Relaxed structures from a DFT study of one N2 molecule in organosilicate glass (SiCOH) with two methyl groups to three Si (modelled as Si27C18O45H54)

They can include metastable forms, forms that only their symmetry keeps from distorting, and reference structures, such as a clean host or a free molecule. Many lattices were held, and may come from another functional. Learned potentials proposed many of the starting structures, and made any amorphous part.

A cell of the film with one added N2 (18 C, 54 H, 2 N, 45 O and 27 Si atoms), relaxed in r2SCAN+rVV10:
146
Lattice="12.1381 -0.1756 0.0355 -0.1779 12.2876 0.3125 0.0369 0.3095 12.2571" pbc="T T T"
O 12.108 0.766 0.063
O 0.934 7.439 0.198
H 10.696 5.177 0.348
C 4.449 10.537 0.527
H 3.98 9.551 0.638
O 1.966 11.843 0.642
H 9.194 3.017 0.825
Si 10.584 9.46 0.84
O 4.217 1.025 0.931
H 5.459 10.483 0.941
C 9.863 2.175 1.021
H 8.157 9.28 1.048
O 7.142 4.558 1.1
O 5.002 6.993 1.064
H 8.661 10.98 1.062
Si 5.61 1.771 1.222
O 11.744 10.561 1.179
H 9.254 1.319 1.329
C 11.185 5.288 1.32
H 11.862 4.44 1.447
Si -0.061 7.058 1.437
C 8.924 9.975 1.409
Si 3.411 11.81 1.353
O 10.976 8.074 1.578
O 6.698 0.679 1.75
H 10.499 2.45 1.868
H 10.407 5.233 2.09
O 5.484 2.945 2.341
H 8.869 9.976 2.5
Si 6.502 4.215 2.578
Si 4.967 6.862 2.666
O 0.849 7.002 2.777
O 3.241 11.532 2.946
O 5.61 5.457 3.118
O 3.457 6.944 3.221
O 6.475 10.615 3.229
O 5.861 8.063 3.277
O 2.114 9.219 3.406
Si 6.841 12.183 3.441
O 8.592 0.052 3.45
H 11.424 12.062 3.47
H 8.359 2.926 3.579
Si 2.053 7.616 3.645
C 7.832 3.864 3.786
H 8.564 4.679 3.78
H 10.938 10.424 3.883
H 0.846 1.297 4.103
Si 5.882 9.415 4.144
Si 2.977 10.415 4.073
O 6.127 0.475 4.345
C 11.063 11.434 4.288
H 2.4 2.077 4.408
H 0.919 3.041 4.44
H 10.972 5.973 4.444
O 4.383 9.8 4.614
C 1.343 2.063 4.699
H 7.414 3.807 4.794
H 10.89 7.701 4.81
Si 9.471 12.02 4.976
H 11.839 11.376 5.058
O 1.754 7.312 5.199
C 11.03 6.707 5.251
O 2.224 11.053 5.341
O 9.759 1.103 5.529
O 6.801 9.22 5.455
H 10.277 4.088 5.84
H 10.201 6.524 5.942
O 8.855 10.829 5.9
Si 5.86 0.417 5.959
Si 0.502 6.796 6.107
O 4.283 0.2 6.205
H 7.387 2.264 6.248
Si 1.203 1.792 6.517
H 5.714 2.791 6.537
O 0.84 5.268 6.558
Si 7.511 10.201 6.558
C 6.437 1.987 6.71
C 9.873 3.676 6.768
H 8.805 3.904 6.813
Si 2.757 11.614 6.79
Si 10.226 1.877 6.886
O 6.485 11.425 6.897
O 1.812 0.366 7.008
O 11.813 1.642 7.098
H 3.92 5.414 7.081
O 2.037 2.99 7.248
O 0.447 7.772 7.403
H 10.37 4.185 7.602
Si 1.732 4.517 7.702
H 8.256 8.222 7.725
H 2.428 9.368 7.689
H 6.609 1.897 7.784
H 4.096 9.914 7.919
C 3.323 5.399 8
C 7.917 9.213 8.041
C 3.047 10.227 7.961
O 9.414 1.257 8.151
H 3.146 6.435 8.307
H 8.709 9.681 8.632
H 7.041 9.081 8.678
H 3.915 4.907 8.78
H 9.813 7.11 8.822
Si 0.027 8.002 8.947
O 0.777 4.472 9.022
H 2.809 10.508 8.99
O 11.934 9.428 9.175
N 4.739 1.597 9.402
H 10.851 5.793 9.401
H 7.006 11.744 9.39
Si 9.441 0.366 9.5
N 4.388 0.544 9.471
C 10.665 6.869 9.465
O 10.249 11.382 9.54
H 7.345 4.139 9.611
H 5.801 7.513 9.647
O 1.307 7.562 9.849
H 2.099 1.914 10.288
Si 11.337 10.441 10.268
C 7.567 12.098 10.26
H 7.192 0.638 10.405
H 8.102 5.543 10.377
C 7.8 4.504 10.539
H 10.377 7.113 10.494
H 3.209 3.271 10.559
Si 0.907 4.04 10.584
O 10.033 1.23 10.737
H 8.703 3.913 10.719
C 5.892 7.872 10.678
H 5.57 8.918 10.705
C 2.252 2.833 10.862
O 0.361 11.532 10.918
H 6.951 7.838 10.957
H 7.612 11.285 10.993
O 11.586 3.331 11.104
Si 1.709 6.928 11.273
O 1.233 5.397 11.418
O 3.302 7.026 11.392
O 10.62 9.588 11.464
O 5.252 5.257 11.612
H 4.556 11.058 11.713
Si 10.924 2.031 11.825
Si 4.852 6.835 11.78
H 2.338 2.566 11.918
Si 6.587 4.359 11.909
O 6.162 2.785 12.105
Si 0.474 12.07 12.456

A cell of the film with one added N2 (18 C, 54 H, 2 N, 45 O and 27 Si atoms), relaxed in r2SCAN+rVV10:
146
Lattice="12.1381 -0.1756 0.0355 -0.1779 12.2876 0.3125 0.0369 0.3095 12.2571" pbc="T T T"
O 1.076 7.426 0.224
H 10.786 5.208 0.322
C 4.449 10.575 0.447
H 3.985 9.587 0.554
O 1.977 11.897 0.576
H 9.216 3.089 0.773
Si 10.673 9.43 0.928
H 5.463 10.521 0.853
O 4.225 1.043 0.952
C 9.85 2.219 0.968
O 7.126 4.597 1.073
H 9.203 1.378 1.235
Si 5.627 1.779 1.218
O 4.669 6.859 1.183
H 8.26 9.164 1.187
O 11.79 10.59 1.207
H 8.711 10.876 1.223
C 11.283 5.286 1.292
Si 3.412 11.827 1.306
H 11.942 4.421 1.395
Si 0.079 7.026 1.458
C 9.011 9.874 1.55
O 6.726 0.681 1.708
O 11.155 8.069 1.658
H 10.469 2.453 1.841
H 10.51 5.229 2.067
O 5.538 2.943 2.352
Si 6.554 4.218 2.571
H 8.972 9.857 2.641
Si 4.921 6.804 2.769
O 0.983 6.887 2.797
O 3.22 11.488 2.881
O 6.487 10.597 3.13
O 5.678 5.443 3.17
O 5.853 8.058 3.197
O 8.594 0.026 3.429
O 2.168 9.152 3.401
Si 6.849 12.158 3.388
H 8.462 2.938 3.494
H 11.435 12.04 3.467
O 3.518 6.869 3.558
C 7.94 3.873 3.717
H 8.665 4.694 3.667
Si 2.076 7.572 3.756
H 10.973 10.408 3.932
Si 2.998 10.391 4.032
H 0.806 1.334 4.062
Si 5.903 9.409 4.069
O 6.107 0.412 4.287
C 11.075 11.433 4.302
H 2.338 2.153 4.374
H 0.831 3.074 4.425
H 10.937 5.916 4.388
O 4.422 9.819 4.575
C 1.283 2.104 4.668
H 7.573 3.826 4.744
H 10.802 7.646 4.728
Si 9.471 12.02 4.962
H 11.843 11.414 5.081
C 10.935 6.661 5.189
O 1.622 7.39 5.288
O 2.237 11.045 5.287
O 6.85 9.219 5.361
O 9.749 1.123 5.486
H 10.071 6.469 5.833
Si 5.852 0.382 5.906
H 10.212 4.099 5.913
O 8.864 10.844 5.911
H 7.395 2.219 6.095
Si 0.362 6.783 6.123
O 4.276 0.195 6.178
H 5.74 2.766 6.443
Si 1.166 1.803 6.483
O 0.745 5.253 6.53
Si 7.509 10.184 6.513
C 6.465 1.961 6.607
Si 2.742 11.617 6.741
C 9.819 3.649 6.828
O 1.794 0.376 6.939
Si 10.195 1.851 6.876
H 8.748 3.859 6.888
H 3.838 5.457 6.94
O 6.46 11.385 6.855
O 11.784 1.627 7.089
O 1.992 3.001 7.222
O 0.216 7.707 7.445
H 6.684 1.895 7.674
H 10.314 4.135 7.676
Si 1.688 4.535 7.656
H 8.435 8.271 7.655
H 3.949 9.741 7.729
H 2.2 9.478 7.765
C 3.277 5.44 7.881
C 2.984 10.226 7.914
C 7.875 9.155 7.978
O 9.379 1.16 8.099
H 3.1 6.476 8.188
H 6.946 8.816 8.444
H 3.904 4.963 8.643
H 8.469 9.688 8.724
O 0.785 4.51 9.013
H 9.692 7.07 9.037
Si 12.044 7.796 9.042
H 2.951 10.553 8.956
O 11.818 9.403 9.201
N 4.768 1.683 9.278
N 4.423 0.631 9.379
Si 9.404 0.39 9.521
H 6.955 11.774 9.527
H 7.264 4.196 9.578
H 10.77 5.763 9.56
C 10.582 6.839 9.63
O 10.14 11.34 9.66
O 1.241 7.575 9.843
H 6.243 7.58 10.021
H 2.095 1.907 10.231
Si 11.277 10.414 10.325
C 7.521 12.221 10.35
H 7.159 0.817 10.394
H 8.071 5.563 10.362
H 3.238 3.243 10.466
C 7.743 4.53 10.505
Si 0.965 4.067 10.567
O 10.065 1.346 10.65
H 8.633 3.911 10.658
H 10.354 7.088 10.672
C 2.283 2.823 10.798
O 0.321 11.523 10.915
O 11.647 3.395 11.132
C 6.103 7.902 11.058
H 5.815 8.957 11.053
Si 1.78 6.958 11.226
O 3.379 7.131 11.2
H 7.553 11.5 11.175
O 1.374 5.407 11.395
O 5.204 5.267 11.623
H 7.07 7.816 11.565
O 10.646 9.545 11.556
H 4.545 11.109 11.634
Si 10.941 2.087 11.79
H 2.398 2.558 11.851
Si 6.553 4.382 11.893
Si 4.827 6.844 11.854
O 6.15 2.805 12.097
O 12.125 1.089 12.291
Si 0.472 12.092 12.437

A cell of the film (18 C, 54 H, 45 O and 27 Si atoms), relaxed in r2SCAN+rVV10:
144
Lattice="12.1381 -0.1756 0.0355 -0.1779 12.2876 0.3125 0.0369 0.3095 12.2571" pbc="T T T"
H 10.82 5.168 0.274
C 4.465 10.602 0.506
H 9.296 3.143 0.638
H 4.01 9.605 0.552
O 1.956 11.827 0.597
C 9.862 2.227 0.82
H 5.464 10.546 0.946
O 4.151 1.042 1.027
H 9.148 1.414 0.995
Si 10.683 9.337 0.989
O 7.122 4.558 1.094
C 11.333 5.205 1.239
O 4.631 6.795 1.222
O 11.751 10.55 1.243
Si 5.545 1.806 1.261
H 11.986 4.33 1.296
H 8.303 8.935 1.338
H 8.655 10.67 1.342
Si 0.15 6.927 1.429
Si 3.375 11.81 1.361
H 10.43 2.369 1.745
O 11.258 7.99 1.675
C 9.021 9.692 1.671
O 6.67 0.745 1.772
H 10.573 5.121 2.024
O 5.438 2.998 2.365
Si 6.543 4.196 2.596
O 1.072 6.751 2.755
Si 4.952 6.801 2.797
H 9.015 9.69 2.763
O 3.15 11.464 2.932
O 5.779 5.484 3.217
O 5.845 8.109 3.153
O 6.432 10.674 3.204
O 8.653 0.015 3.329
H 8.47 2.849 3.319
O 2.179 9.067 3.325
Si 6.875 12.22 3.43
H 11.473 11.849 3.521
O 3.572 6.828 3.634
C 7.895 3.688 3.721
Si 2.104 7.497 3.737
H 8.583 4.522 3.897
H 0.498 1.485 3.951
Si 2.94 10.31 4.032
H 2.169 2.041 4.119
Si 5.871 9.429 4.078
H 10.932 10.283 4.106
H 0.838 3.192 4.299
O 6.299 0.544 4.411
H 10.884 5.976 4.354
C 11.056 11.333 4.39
C 1.15 2.162 4.506
O 4.376 9.782 4.582
H 7.491 3.376 4.689
H 10.783 7.705 4.704
Si 9.45 12.029 4.931
C 10.895 6.715 5.16
H 11.796 11.358 5.197
O 1.592 7.376 5.256
O 2.119 10.861 5.301
O 9.76 1.165 5.392
O 6.812 9.211 5.371
H 10.024 6.538 5.799
O 4.182 0.139 5.911
O 8.731 10.945 5.909
Si 5.778 0.365 5.952
H 10.118 4.161 6.013
Si 0.321 6.798 6.093
Si 1.124 1.87 6.326
H 5.706 2.752 6.482
O 0.667 5.254 6.483
Si 7.432 10.198 6.527
H 3.796 5.533 6.733
Si 2.658 11.619 6.653
O 1.718 0.423 6.757
Si 10.17 1.858 6.81
H 8.593 3.781 6.836
C 9.675 3.627 6.858
O 6.314 11.327 6.905
O 11.772 1.754 7.003
C 6.136 1.862 6.953
O 2.022 3.035 7.031
H 7.208 2.01 7.099
O 0.203 7.705 7.43
Si 1.701 4.545 7.534
H 8.674 8.459 7.642
C 3.272 5.494 7.694
H 3.69 9.667 7.695
H 10.072 4.077 7.776
H 5.676 1.756 7.942
O 9.423 1.029 7.992
H 3.079 6.523 8.018
C 7.889 9.154 7.958
C 2.964 10.425 8.009
H 7.025 8.568 8.283
H 2.037 9.919 8.292
H 3.94 5.03 8.429
H 8.27 9.729 8.805
O 0.886 4.466 8.941
H 3.355 10.927 8.901
H 9.736 6.907 9.017
Si -0.084 7.904 9.006
O 11.766 9.32 9.25
Si 9.444 0.391 9.479
H 7.246 4.247 9.587
H 10.854 5.651 9.584
C 10.626 6.721 9.627
H 6.975 11.801 9.62
O 10.094 11.274 9.735
O 1.279 7.519 9.807
H 2.134 1.798 10.018
H 7.195 1.026 10.233
H 3.375 3.055 10.17
H 6.398 7.721 10.175
Si 11.23 10.331 10.378
C 7.544 12.37 10.363
O 10.2 1.415 10.481
Si 1.145 3.998 10.476
C 7.751 4.456 10.538
H 8.195 5.453 10.468
C 2.428 2.69 10.583
H 8.561 3.729 10.648
H 10.374 6.985 10.66
O 0.298 11.423 10.947
O 11.844 3.365 11.117
Si 1.881 6.911 11.173
O 3.466 7.213 11.163
C 6.222 7.934 11.234
O 1.622 5.322 11.3
H 5.991 8.998 11.333
H 7.54 11.806 11.303
H 2.615 2.396 11.619
O 5.235 5.295 11.602
O 10.608 9.467 11.616
Si 11.029 2.088 11.7
H 4.599 11.181 11.706
H 7.159 7.74 11.77
Si 6.538 4.359 11.912
Si 4.874 6.866 11.884
O 6.06 2.804 12.122
O 12.125 1.03 12.266
O 1.161 7.624 12.436
Si 0.452 12.024 12.456

A cell of the film with one added N2 (18 C, 54 H, 2 N, 45 O and 27 Si atoms), relaxed in r2SCAN+rVV10:
146
Lattice="12.2926 -0.1886 -0.4651 -0.1906 12.2777 -0.1508 -0.4662 -0.141 12.1896" pbc="T T T"
C 3.08 7.035 -0.185
O 5.143 8.949 -0.162
O 11.072 10.459 -0.246
O 10.481 2.588 -0.009
Si 2.155 11.349 -0.028
Si 5.016 0.53 0.052
H 9.004 5.226 0.064
H 3.777 6.302 0.235
H 2.081 6.796 0.193
O 0.805 2.449 0.309
H 10.743 5.301 0.34
Si 3.605 8.724 0.301
H 8.753 12.098 0.321
O 3.552 0.062 0.563
O 5.465 3.663 0.603
Si 11.798 2.072 0.799
O 7.965 2.72 0.775
C 9.773 5.582 0.758
Si 9.623 7.39 0.944
O 7.132 10.232 0.975
Si 11.84 11.213 0.954
O 11.621 0.489 1.125
O 1.144 11.231 1.223
O 5.859 1.165 1.291
Si 6.484 2.678 1.412
O 8.112 7.808 1.411
H 9.638 5.047 1.7
O 3.46 8.969 1.891
O 10.657 8.012 2.064
Si 7.643 9.199 2.113
C 12.015 2.999 2.373
O 11.449 10.546 2.372
H -0.148 4.261 2.664
H 7.408 0.098 2.927
O 6.572 3.124 2.95
H 1.88 6.436 2.879
H 0.743 7.796 2.905
O 8.946 9.828 2.855
H 2.556 0.492 3.037
H 11.145 2.867 3.025
Si 10.51 9.368 2.98
H 3.537 3.414 3.071
O 6.468 8.958 3.171
H 0.605 2.821 3.373
C 1.619 7.366 3.398
Si 3.066 8.5 3.394
H 4.131 5.022 3.529
H 8.996 4.499 3.768
C 4.013 3.989 3.874
C 7.635 0.182 3.993
O 4.332 7.677 4.01
C 2.327 0.371 4.099
H 8.269 1.065 4.138
H 8.024 11.581 4.133
H 1.261 0.143 4.199
Si 5.653 3.273 4.302
O 2.769 9.836 4.268
O 6.742 6.637 4.363
H 1.335 7.097 4.421
Si 5.884 8.016 4.362
O 4.756 11.568 4.385
H 9.72 5.965 4.451
H 2.527 1.32 4.61
H 3.337 3.995 4.735
C 9.11 5.086 4.685
C 10.988 9.095 4.73
Si 3.173 11.346 4.725
Si 6.121 0.312 5.016
O 5.487 1.816 4.99
H 10.415 8.283 5.19
O 6.49 4.207 5.333
Si 7.44 5.527 5.325
H -0.238 9.049 5.275
H 10.801 10.007 5.308
H 9.658 4.473 5.407
C 5.966 8.867 5.978
H 5.34 9.761 5.952
H 6.982 9.174 6.232
O 2.977 11.446 6.334
O 6.531 -0.035 6.551
H 8.444 2.163 6.649
N 0.726 3.048 6.719
H 4.485 5.263 6.69
O 7.513 6.118 6.829
H 5.607 8.219 6.783
N 0.102 3.921 7.009
H 11.916 0.363 7.274
H 3.602 3.869 7.336
C 4.076 4.82 7.602
C 8.871 2.25 7.654
H 9.47 3.166 7.689
H 3.264 8.682 7.739
H 9.542 1.399 7.811
Si 3.189 11.12 7.904
H 3.301 5.489 7.992
H 1.602 9.243 7.967
Si 6.227 11.834 7.95
H -0.468 11.159 8.165
C 2.641 9.403 8.28
O 7.316 10.68 8.277
O 4.754 11.29 8.301
O 6.419 3.387 8.448
H 9.962 5.847 8.42
Si 7.593 6.468 8.412
C -0.313 -0.071 8.637
O 7.606 8.081 8.559
H 11.058 -0.134 8.751
O 2.54 -0.051 8.898
Si 7.513 2.284 8.9
Si 5.373 4.55 8.877
O 6.773 0.842 9.012
C 9.131 5.753 9.128
O 6.239 5.91 9.136
H 11.42 7.713 9.302
H 2.71 9.187 9.35
Si 7.703 9.501 9.305
H 9.013 4.696 9.377
Si 1.165 0.346 9.651
H 11.433 3.968 9.83
H 0.644 4.957 9.8
O 9.228 9.748 9.789
O 1.21 1.931 10.012
C 11.729 8.452 10.048
H 0.009 9.424 10.01
H 9.41 6.269 10.05
O 4.637 4.112 10.256
O 8.082 2.669 10.384
C 0.135 4.466 10.635
O 6.709 9.512 10.572
H 2.611 6.761 10.918
Si 10.25 9.135 10.895
O 0.878 11.786 10.895
H 9.2 -0.21 11.05
O 4.394 1.582 11.14
H 7.449 -0.109 11.228
Si 1.078 3.004 11.231
H 0.112 8.146 11.217
H -0.004 5.21 11.426
Si 4.142 3.173 11.45
O 5.112 11.384 11.475
C 8.396 0.17 11.688
O 2.573 3.429 11.723
O 9.472 7.955 11.701
Si 8.496 1.989 11.811
O 2.252 9.746 11.762
Si 5.792 9.948 11.807

A cell of the film with one added N2 (18 C, 54 H, 2 N, 45 O and 27 Si atoms), relaxed in r2SCAN+rVV10:
146
Lattice="12.2926 -0.1886 -0.4651 -0.1906 12.2777 -0.1508 -0.4662 -0.141 12.1896" pbc="T T T"
C 3.088 7.059 -0.199
O 5.153 8.968 -0.16
O 11.085 10.449 -0.248
O 10.501 2.571 -0.039
H 8.961 5.235 0.042
Si 2.166 11.367 -0.028
Si 5.029 0.546 0.066
H 3.78 6.323 0.224
H 2.086 6.821 0.169
O 0.827 2.435 0.346
H 10.699 5.275 0.333
Si 3.613 8.745 0.293
H 8.768 12.079 0.295
O 3.565 0.076 0.572
O 5.515 3.677 0.63
C 9.731 5.578 0.742
Si 11.798 2.06 0.806
O 7.997 2.698 0.78
Si 9.612 7.388 0.926
O 7.132 10.255 0.993
Si 11.849 11.204 0.954
O 11.617 0.478 1.135
O 1.154 11.24 1.22
O 5.876 1.169 1.31
Si 6.522 2.674 1.429
O 8.106 7.824 1.392
H 9.577 5.047 1.684
O 3.464 8.992 1.883
O 10.651 7.995 2.051
Si 7.648 9.208 2.116
H 12.11 4.071 2.194
C 11.978 3 2.377
O 11.467 10.522 2.367
H 7.426 0.093 2.946
H 1.892 6.446 2.859
H 0.751 7.804 2.865
O 8.96 9.823 2.855
H 2.556 0.504 3.03
H 11.094 2.875 3.013
O 6.622 3.114 2.968
Si 10.52 9.349 2.972
H 3.562 3.41 3.066
O 6.48 8.962 3.181
H 0.557 2.83 3.4
C 1.622 7.377 3.37
Si 3.067 8.514 3.382
H 4.182 5.019 3.486
H 9.024 4.543 3.8
C 4.049 3.996 3.854
C 7.643 0.165 4.016
O 4.331 7.689 3.998
C 2.324 0.381 4.091
H 1.258 0.152 4.188
H 8.288 1.037 4.176
H 8.015 11.554 4.156
Si 5.678 3.272 4.304
O 2.764 9.845 4.263
O 6.735 6.638 4.371
H 1.325 7.111 4.39
Si 5.881 8.021 4.365
O 4.752 11.575 4.375
H 9.73 5.998 4.524
H 2.524 1.329 4.604
H 3.374 4.033 4.716
C 9.117 5.115 4.729
C 11.006 9.065 4.719
Si 3.169 11.355 4.718
Si 6.119 0.308 5.023
O 5.499 1.817 4.994
H 10.42 8.267 5.187
O 6.502 4.207 5.345
Si 7.433 5.539 5.344
H -0.225 8.996 5.256
H 10.844 9.981 5.297
H 9.649 4.487 5.452
C 5.949 8.87 5.983
H 5.323 9.764 5.952
H 6.963 9.176 6.249
O 2.974 11.46 6.327
O 6.506 -0.043 6.562
H 8.355 2.275 6.632
N 0.465 5.254 6.61
H 4.488 5.271 6.718
O 7.477 6.132 6.848
H 5.581 8.221 6.784
N 0.058 6.15 7.128
H 11.926 0.497 7.313
H 3.511 3.97 7.425
C 8.805 2.223 7.629
H 9.378 1.293 7.692
H 9.504 3.059 7.729
C 4.064 4.889 7.65
H 3.195 8.69 7.716
H 11.758 11.096 7.727
H 1.542 9.28 7.937
Si 3.167 11.126 7.898
H 3.35 5.629 8.031
Si 6.2 11.829 7.962
C 2.581 9.417 8.26
O 7.308 10.694 8.293
O 4.734 11.259 8.305
H 9.966 5.901 8.405
Si 7.589 6.481 8.428
O 6.383 3.398 8.476
O 7.602 8.094 8.57
C -0.322 0.052 8.669
H 11.065 0.036 8.797
O 2.536 -0.028 8.887
Si 7.473 2.281 8.904
Si 5.361 4.577 8.916
O 6.717 0.846 9.022
C 9.139 5.761 9.111
O 6.251 5.921 9.179
H 9.035 4.692 9.309
H 11.431 7.722 9.281
H 2.638 9.191 9.329
Si 7.708 9.514 9.315
Si 1.184 0.396 9.668
O 9.238 9.756 9.783
H 11.474 3.987 9.875
H 0.689 5.006 9.903
C 11.737 8.458 10.031
H 0.009 9.436 9.995
O 1.282 1.97 10.06
H 9.415 6.238 10.055
O 4.623 4.147 10.297
O 8.075 2.657 10.378
O 6.729 9.526 10.592
C 0.164 4.486 10.711
H 2.629 6.789 10.903
Si 10.259 9.133 10.885
O 0.892 11.811 10.897
H 9.22 -0.217 11.028
H 7.469 -0.12 11.199
O 4.41 1.609 11.167
H 0.126 8.153 11.195
Si 1.113 3.021 11.293
Si 4.161 3.198 11.496
H -0.001 5.207 11.518
O 5.125 11.403 11.479
C 8.414 0.157 11.665
O 9.478 7.949 11.685
Si 8.511 1.974 11.797
O 2.598 3.45 11.814
O 2.264 9.768 11.751
Si 5.802 9.968 11.818

A cell of the film with one added N2 (18 C, 54 H, 2 N, 45 O and 27 Si atoms), relaxed in r2SCAN+rVV10:
146
Lattice="12.2926 -0.1886 -0.4651 -0.1906 12.2777 -0.1508 -0.4662 -0.141 12.1896" pbc="T T T"
C 3.081 7.049 -0.201
O 5.145 8.963 -0.166
O 11.071 10.464 -0.24
Si 5.015 0.541 0.041
O 10.483 2.594 -0.008
Si 2.156 11.359 -0.035
H 8.977 5.245 0.062
H 3.774 6.312 0.219
H 2.08 6.811 0.171
O 0.806 2.451 0.309
H 10.716 5.31 0.346
Si 3.606 8.736 0.292
H 8.751 12.11 0.312
O 3.553 0.073 0.556
O 5.458 3.671 0.601
Si 11.8 2.077 0.8
O 7.96 2.733 0.751
C 9.745 5.597 0.76
Si 9.606 7.405 0.944
O 7.126 10.261 0.974
Si 11.843 11.219 0.956
O 11.623 0.494 1.129
O 1.147 11.238 1.218
O 5.863 1.173 1.279
Si 6.485 2.687 1.4
O 8.098 7.834 1.412
H 9.604 5.062 1.701
O 3.461 8.98 1.881
O 10.644 8.022 2.064
Si 7.638 9.229 2.112
C 12.019 3.009 2.371
O 11.459 10.549 2.375
H -0.139 4.269 2.657
O 8.947 9.855 2.847
H 7.424 0.126 2.927
O 6.582 3.13 2.939
H 1.871 6.468 2.877
H 0.738 7.83 2.927
H 2.561 0.524 3.024
H 11.146 2.885 3.022
Si 10.506 9.38 2.978
H 3.549 3.427 3.064
O 6.464 8.999 3.175
H 0.607 2.83 3.375
C 1.62 7.395 3.405
Si 3.07 8.525 3.389
H 4.143 5.037 3.518
H 9.029 4.546 3.778
C 4.026 4.005 3.865
C 7.649 0.207 3.994
O 4.335 7.702 4.008
C 2.333 0.402 4.086
H 8.283 1.088 4.144
H 8.035 11.604 4.134
H 1.266 0.172 4.187
Si 5.668 3.294 4.293
O 2.78 9.869 4.253
O 6.756 6.676 4.355
H 1.35 7.12 4.431
Si 5.886 8.048 4.362
O 4.763 11.604 4.368
H 9.742 6.009 4.481
H 2.53 1.35 4.598
H 3.352 4.011 4.727
C 9.127 5.13 4.7
C 10.976 9.104 4.731
Si 3.181 11.378 4.71
Si 6.132 0.336 5.014
O 5.51 1.845 5.001
H 10.396 8.297 5.189
O 6.506 4.239 5.312
Si 7.448 5.564 5.318
H -0.253 9.052 5.28
H 10.792 10.018 5.308
H 9.661 4.512 5.429
C 5.958 8.895 5.98
H 5.331 9.789 5.95
H 6.973 9.204 6.241
O 2.986 11.475 6.32
O 6.532 -0.027 6.548
H 8.416 2.258 6.621
N 0.844 3.071 6.615
H 4.478 5.266 6.686
O 7.499 6.148 6.825
H 5.594 8.247 6.782
N 0.063 3.726 7.062
H 11.897 0.378 7.277
H 3.596 3.876 7.345
C 8.857 2.26 7.624
C 4.072 4.829 7.602
H 9.476 1.363 7.723
H 9.512 3.134 7.704
H 3.245 8.7 7.716
H 11.786 10.989 7.716
H 1.588 9.276 7.941
Si 3.184 11.141 7.89
Si 6.222 11.853 7.949
H 3.298 5.502 7.989
C 11.96 -0.238 8.179
C 2.627 9.425 8.257
O 7.313 10.703 8.286
O 4.747 11.309 8.298
H 9.951 5.875 8.41
Si 7.583 6.492 8.408
O 6.425 3.415 8.45
O 7.603 8.105 8.555
H 11.045 -0.091 8.764
O 2.526 -0.035 8.883
Si 7.515 2.302 8.888
Si 5.371 4.57 8.878
O 6.764 0.865 9.005
C 9.121 5.77 9.118
O 6.227 5.936 9.132
H 11.416 7.718 9.307
H 2.69 9.207 9.327
Si 7.705 9.52 9.307
H 9.004 4.71 9.352
Si 1.156 0.36 9.646
H 11.425 3.981 9.836
H 0.634 4.983 9.823
O 9.232 9.762 9.787
O 1.203 1.944 10.008
H 9.399 6.275 10.047
H 0.002 9.431 10.012
C 11.725 8.459 10.053
O 4.638 4.13 10.258
O 8.105 2.676 10.366
C 0.124 4.477 10.649
O 6.716 9.524 10.576
H 2.616 6.78 10.901
Si 10.246 9.144 10.897
O 0.878 11.797 10.89
H 9.204 -0.203 11.044
O 4.39 1.595 11.132
H 7.452 -0.099 11.216
Si 1.073 3.013 11.231
H 0.111 8.155 11.22
Si 4.138 3.186 11.446
H -0.019 5.209 11.45
O 5.109 11.396 11.459
C 8.399 0.179 11.679
O 2.569 3.44 11.717
O 9.46 7.966 11.7
Si 8.501 1.998 11.798
O 2.254 9.758 11.752
Si 5.792 9.965 11.803
